Relaxed structures: Fm-3m KH(100) on Pm-3m BaSnO3(100)

1 cell of KH(100) on 1 of BaSnO3(100), with [01-1] along [010]; the film is strained by +3.7% and +3.7% in the plane and −0.7% along its normal. The learned potential PET-MAD placed the film on the substrate, for up to three pairs of terminations. DFT then relaxed up to 6 Å on each side of the interface, with the rest of the substrate held and the rest of the film rigid, and the same atoms of each slab alone.

The interface (5 Ba, 7 H, 7 K, 15 O and 5 Sn atoms), relaxed in r2SCAN+rVV10:
39
Lattice="4.1233 0 0 0 4.1233 0 0 0 50.4" pbc="T T F"
O 2.059 2.06 6.66
Ba 0.001 4.122 6.784
O 0 2.06 8.721
Sn 2.061 2.059 8.699
O 2.062 4.122 8.721
O 2.061 2.062 10.77
Ba 4.121 4.12 10.799
O 2.062 0 12.833
O 0 2.062 12.833
Sn 2.062 2.062 12.833
Ba 0 0 14.895
O 2.062 2.062 14.895
O 2.062 0 16.957
O 0 2.062 16.957
Sn 2.062 2.062 16.957
Ba 0 0 19.018
O 2.062 2.062 19.018
O 2.062 0 21.075
O 0.001 2.062 21.075
Sn 2.062 2.062 21.076
Ba 0.002 0 23.137
O 2.063 2.062 23.135
O 2.064 0 25.189
O 0.002 2.062 25.189
Sn 2.064 2.062 25.187
K 0.003 0 26.955
H 2.064 2.062 27.086
K 2.077 2.055 29.815
H 0.016 4.117 29.813
H 2.084 2.054 32.586
K 0.022 4.116 32.586
K 2.084 2.054 35.378
H 0.022 4.116 35.378
H 2.084 2.054 38.17
K 0.022 4.116 38.17
K 2.095 2.063 40.96
H 0.017 4.115 40.972
H 2.08 2.051 43.695
K 0.022 4.115 43.751

The strained slab of Fm-3m KH(100) alone (7 H and 7 K atoms), relaxed in r2SCAN+rVV10:
14
Lattice="4.1233 0 0 0 4.1233 0 0 0 30.24" pbc="T T F"
K 0.028 4.114 6.749
H 2.083 2.053 6.795
H 0.026 4.114 9.54
K 2.089 2.052 9.555
H 2.114 2.05 12.326
K 0.052 4.112 12.326
K 2.114 2.05 15.118
H 0.052 4.112 15.118
H 2.114 2.05 17.91
K 0.052 4.112 17.91
K 2.124 2.059 20.7
H 0.046 4.111 20.712
H 2.11 2.047 23.435
K 0.052 4.111 23.491

The interface (5 Ba, 7 H, 7 K, 15 O and 5 Sn atoms), relaxed in r2SCAN+rVV10:
39
Lattice="4.1233 0 0 0 4.1233 0 0 0 51.2" pbc="T T F"
Sn 2.06 2.06 6.671
O 4.122 2.059 6.652
O 2.064 4.122 6.652
Ba 4.122 4.12 8.643
O 2.062 2.061 8.697
O 0.001 2.061 10.753
Sn 2.062 2.06 10.759
O 2.064 4.122 10.754
Ba 0 0 12.813
O 2.062 2.062 12.813
O 2.062 0 14.875
O 0 2.062 14.875
Sn 2.062 2.062 14.875
Ba 0 0 16.937
O 2.062 2.062 16.937
O 2.062 0 18.998
O 0 2.062 18.998
Sn 2.062 2.062 18.998
Ba 0 4.123 21.036
O 2.061 2.061 21.058
Sn 2.061 2.06 23.132
O 4.123 2.06 23.103
O 2.061 4.122 23.103
Ba 4.122 4.121 25.029
O 2.061 2.06 25.181
K 2.058 2.053 27.808
H 4.119 4.114 27.843
H 2.052 2.045 30.614
K 4.114 4.107 30.606
K 2.05 2.042 33.386
H 4.112 4.104 33.386
H 2.05 2.042 36.177
K 4.112 4.104 36.177
K 2.05 2.042 38.969
H 4.112 4.104 38.969
H 2.045 2.041 41.771
K 4.123 4.112 41.76
H 4.108 4.1 44.494
K 2.05 2.041 44.55
